Relaxed surfaces of GaSiPN4 (I212121)

Miller indices refer to the conventional cell with roughly a = 6.5 Å, b = 6.5 Å, c = 6.5 Å. A slab's termination, or an adsorbate's site, needn't be the most stable one. Unless it was free, the lattice is the bulk crystal's, which may come from another functional.

A (101) slab (12 Ga, 48 N, 12 P and 12 Si atoms), relaxed in r2SCAN:
84
Lattice="6.577 0 0 0 9.1967 0 0 0 27.7226" pbc="T T F"
N 1.942 4.717 6.275
N 4.115 6.713 6.617
Si 2.662 6.001 6.976
P 1.407 3.702 7.375
P 4.565 7.859 7.596
N 2.103 2.406 7.704
N 6.038 7.911 8.097
N 0.082 4.206 8.192
N 3.407 8.748 8.256
N 1.974 6.437 8.432
N 5.312 1.679 8.469
Ga 3.475 1.493 8.57
Ga 0.125 6.134 8.654
Si 5.98 2.975 9.295
Si 2.631 7.697 9.409
Ga 6.383 0.319 9.501
Ga 3.428 4.892 10.23
N 3.814 6.707 10.235
N 0.489 2.047 10.255
N 4.959 3.851 10.448
N 1.534 8.489 10.419
N 3.088 1.736 10.492
N 6.347 6.318 10.522
N 1.804 4.204 10.736
N 5.12 8.829 10.787
P 1.785 2.528 11.035
P 5.116 7.23 11.092
Si 4.064 0.772 11.545
Si 0.767 5.356 11.557
P 1.695 8.202 12.034
P 5.05 3.544 12.078
N 1.819 6.538 12.3
N 5.107 1.929 12.351
N 6.373 4.363 12.611
N 3.052 8.976 12.582
N 1.697 2.277 12.675
N 4.996 6.881 12.7
N 3.721 4.116 12.879
N 0.418 8.69 12.935
Ga 3.396 5.993 13.246
Ga 0.113 1.36 13.251
Si 2.742 3.007 13.834
Si 6.031 7.609 13.889
Ga 3.401 0.06 14.472
Ga 0.107 4.623 14.477
N 3.706 1.926 14.788
N 0.433 6.5 14.844
N 1.707 3.735 15.022
N 4.986 8.339 15.047
N 6.34 1.64 15.141
N 3.085 6.253 15.112
N 5.108 4.078 15.423
N 1.818 8.687 15.372
P 1.762 7.072 15.644
P 4.983 2.414 15.688
Si 0.776 0.647 16.177
Si 4.055 5.26 16.166
P 1.828 3.386 16.631
P 5.074 8.088 16.688
N 1.832 1.787 16.935
N 5.093 6.412 16.987
N 3.058 4.298 17.201
N 6.377 8.88 17.23
N 4.823 2.127 17.304
N 1.67 6.765 17.274
N 0.525 3.909 17.488
Ga 0.139 5.724 17.492
N 3.778 8.569 17.467
Ga 3.095 1.1 18.222
Si 5.919 2.919 18.314
Si 2.692 7.641 18.428
Ga 3.414 4.482 19.069
Ga 0.187 9.123 19.152
N 5.263 4.179 19.29
N 2.024 8.937 19.254
N 0.119 1.868 19.467
N 3.371 6.41 19.53
N 2.75 2.705 19.625
N 5.391 8.21 20.018
P 1.276 2.757 20.126
P 4.696 6.914 20.348
Si 5.951 4.615 20.747
N 0.826 3.903 21.106
N 5.231 5.899 21.447

A (101) slab (6 Ga, 24 N, 6 P and 6 Si atoms), relaxed in r2SCAN with the first 14 atoms held:
42
Lattice="5.6533 0 0 1.8274 5.3498 0 0 0 27.0955" pbc="T T F"
Ga 7.277 5.204 11.564
N 5.575 4.382 11.886
N 5.291 1.67 12.124
N 2.461 1.366 12.184
N 3.023 4.276 12.467
P 4.397 5.166 12.722
Si 2.697 2.746 13.234
P 5.511 1.92 13.747
N 1.144 2.932 14.001
N 4.079 2.523 14.284
N 4.704 5.293 14.345
N 0.218 0.551 14.582
Ga 6.371 4.556 14.904
Si 1.68 0.384 15.531
N 1.602 2.011 7.211
Ga 3.278 2.478 7.242
N 3.987 4.186 7.579
N 4.749 1.451 7.718
N 5.477 3.996 7.676
P 6.052 2.43 8.079
Si 4.39 0.007 8.571
P 3.554 4.526 9.19
N 2.931 0.256 9.503
N 2.015 5.013 9.51
N 6.373 2.479 9.742
N 3.781 3.158 10.078
Ga 2.41 1.857 10.328
Si 5.248 2.941 10.953
Ga 3.677 2.673 16.141
N 1.984 1.817 16.503
N 3.567 4.473 16.719
N 6.334 4.158 16.782
N 5.032 1.699 17.054
P 6.397 2.596 17.274
Si 4.8 0.159 17.9
P 3.664 4.734 18.383
N 3.243 0.287 18.766
N 0.498 0.011 18.885
N 1.058 2.722 18.893
Ga 2.769 2.038 19.149
N 4.06 3.349 19.203
Si 5.606 3.285 20.124

A (011) slab (12 Ga, 48 N, 12 P and 12 Si atoms), relaxed in r2SCAN:
84
Lattice="6.6399 0 0 0 9.1515 0 0 0 27.6597" pbc="T T F"
N 1.341 1.808 7.923
N 4.679 6.143 7.868
N 1.859 6.594 7.937
Ga 6.473 6.833 8.038
N 0 4.192 8.149
N 5.169 2.39 8.211
N 3.187 8.748 8.193
Si 1.573 0.231 8.32
Si 4.891 4.293 8.302
N 6.621 8.697 8.369
N 3.206 4.023 8.456
P 3.313 7.081 8.487
P 0.098 2.553 8.573
Ga 1.6 4.928 8.643
Ga 4.258 0.999 9.068
P 3.215 3.692 10.031
P 6.475 8.439 9.999
N 6.374 6.824 10.095
N 3.54 6.877 10.15
N 0.271 2.335 10.249
N 3.132 2.095 10.26
N 4.759 4.378 10.402
N 1.378 9.039 10.452
N 5.175 0.058 10.558
N 1.931 4.497 10.584
Si 4.971 6.124 10.799
Si 1.648 1.577 10.926
Ga 5.753 3.117 11.507
Ga 2.41 7.687 11.458
Si 1.596 4.754 12.228
Si 4.894 0.202 12.254
N 4.662 1.898 12.527
N 5.235 6.331 12.517
N 1.319 6.464 12.46
N 1.919 1.756 12.623
N 0.16 3.993 12.848
N 3.088 4.099 12.918
N 3.461 8.555 12.867
N 6.392 8.675 12.909
P 3.284 2.49 13.219
P 6.587 7.057 13.174
Ga 4.181 5.395 13.798
Ga 0.861 0.789 13.862
P 6.603 3.694 14.441
P 3.267 8.278 14.485
N 6.408 2.085 14.742
N 3.48 2.191 14.812
N 3.072 6.66 14.751
N 0.141 6.78 14.793
N 5.239 4.427 15.036
N 1.342 4.285 15.132
N 1.915 9.004 15.143
N 4.639 8.871 15.199
Si 4.916 1.429 15.432
Si 1.574 5.981 15.405
Ga 2.433 3.066 16.153
Ga 5.73 7.648 16.202
Si 4.968 4.606 16.733
Si 1.651 0.06 16.861
N 5.251 1.687 17.075
N 1.855 6.125 17.101
N 4.698 6.296 17.208
N 1.439 1.805 17.257
N 3.59 3.848 17.41
N 6.452 4.089 17.4
N 0.22 8.458 17.51
P 6.535 2.492 17.629
N 3.054 8.511 17.564
P 3.155 6.896 17.661
Ga 0.939 5.184 18.592
Ga 4.92 1.255 19.017
P 3.418 3.63 19.086
N 6.526 2.16 19.203
P 6.632 8.254 19.172
Si 4.893 5.953 19.339
N 3.302 6.638 19.291
Si 1.571 1.89 19.358
N 1.849 3.793 19.449
N 3.32 1.992 19.511
N 6.507 6.587 19.467
Ga 3.154 8.502 19.622
N 4.661 4.376 19.737
N 5.178 8.741 19.722
N 1.359 0.04 19.792

A (211) slab (16 Ga, 64 N, 16 P and 16 Si atoms), relaxed in r2SCAN with the first 44 atoms held:
112
Lattice="9.1515 0 0 0.3022 11.3025 0 0 0 24.7872" pbc="T T F"
N 9.159 0.949 10.811
N 9.31 6.601 10.811
N 5.157 3.767 10.914
Ga 8.348 4.959 10.925
N 5.309 9.419 10.914
Ga 8.499 10.61 10.925
Ga 5.984 2.043 11.048
Ga 6.135 7.695 11.048
Si 2.992 1.05 11.258
N 0.484 3.596 11.321
P 2.097 3.914 11.286
Si 3.144 6.701 11.258
N 0.635 9.247 11.321
P 2.248 9.565 11.286
N 4.691 0.678 11.363
N 4.842 6.329 11.363
N 2.809 2.608 12.015
P 5.447 4.939 12.03
N 2.961 8.259 12.015
P 5.598 10.59 12.03
Si 8.976 2.152 12.058
N 2.386 5.338 12.054
Si 9.127 7.803 12.058
N 2.537 10.989 12.054
N 7.059 5.003 12.343
N 7.211 10.655 12.343
N 7.277 2.167 12.444
N 7.428 7.818 12.444
N 4.734 4.65 13.497
N 4.885 10.302 13.497
N 0.582 1.817 13.6
Ga 3.772 3.008 13.611
N 0.733 7.468 13.6
Ga 3.923 8.66 13.611
Ga 1.408 0.093 13.735
Ga 1.56 5.744 13.735
Si 7.719 4.75 13.945
Si 7.87 10.402 13.945
N 5.06 1.645 14.008
P 6.672 1.963 13.973
N 0.266 4.379 14.049
N 5.211 7.297 14.008
P 6.823 7.615 13.973
N 0.418 10.03 14.049
N 6.982 1.453 6.43
N 7.234 2.481 6.851
N 4.59 2.949 8.084
N 4.765 8.595 8.086
N 0.425 0.061 8.209
N 0.576 5.695 8.209
P 6.461 0.127 8.5
Ga 3.829 1.405 8.484
P 6.626 5.711 8.507
Ga 3.987 7.066 8.483
N 0.204 2.568 8.62
Ga 1.247 4.084 8.593
N 0.35 8.216 8.585
Ga 1.404 9.761 8.587
N 5.148 11.164 8.648
Si 7.665 2.822 8.656
N 5.006 5.516 8.679
Si 7.863 8.503 8.812
N 7.525 10.089 9.236
P 0.771 1.141 9.303
Si 4.356 4.012 9.331
N 7.366 4.408 9.253
P 0.927 6.769 9.296
N 6.991 7.159 9.312
Si 4.519 9.68 9.323
N 6.841 1.51 9.368
N 2.365 1.265 9.666
N 2.515 6.916 9.66
N 2.679 4.099 9.782
N 2.832 9.736 9.778
P 1.129 8.647 14.606
N 7.391 0.674 14.694
P 0.909 2.981 14.696
N 6.913 3.414 14.737
Si 4.497 5.853 14.738
Si 4.354 0.174 14.751
N 7.55 6.343 14.765
N 7.115 9.037 14.753
N 2.49 2.969 15.043
N 2.718 8.74 14.971
N 2.787 5.799 15.142
N 2.67 0.107 15.195
N 0.679 8.243 16.072
N 0.139 2.792 16.153
N 5.211 5.614 16.308
N 5.482 11.179 16.308
Ga 8.263 1.183 16.369
Ga 8.43 7.088 16.425
Ga 6.17 3.967 16.518
Ga 6.408 9.383 16.615
Si 3.136 8.514 16.688
N 0.629 11.171 16.682
P 1.977 0.056 16.789
N 4.774 2.586 16.804
Si 2.994 2.773 16.786
P 2.244 5.567 16.754
Si 8.707 4.183 16.938
N 0.505 5.593 16.891
N 4.857 8.305 16.889
P 5.604 1.242 17.049
Si 0.448 9.545 17.174
N 2.969 6.909 17.431
N 2.482 1.335 17.522
N 2.673 4.26 17.478
P 4.765 6.71 17.53
N 2.316 9.792 17.508
N 8.006 8.875 17.568
N 6.979 1.457 17.693
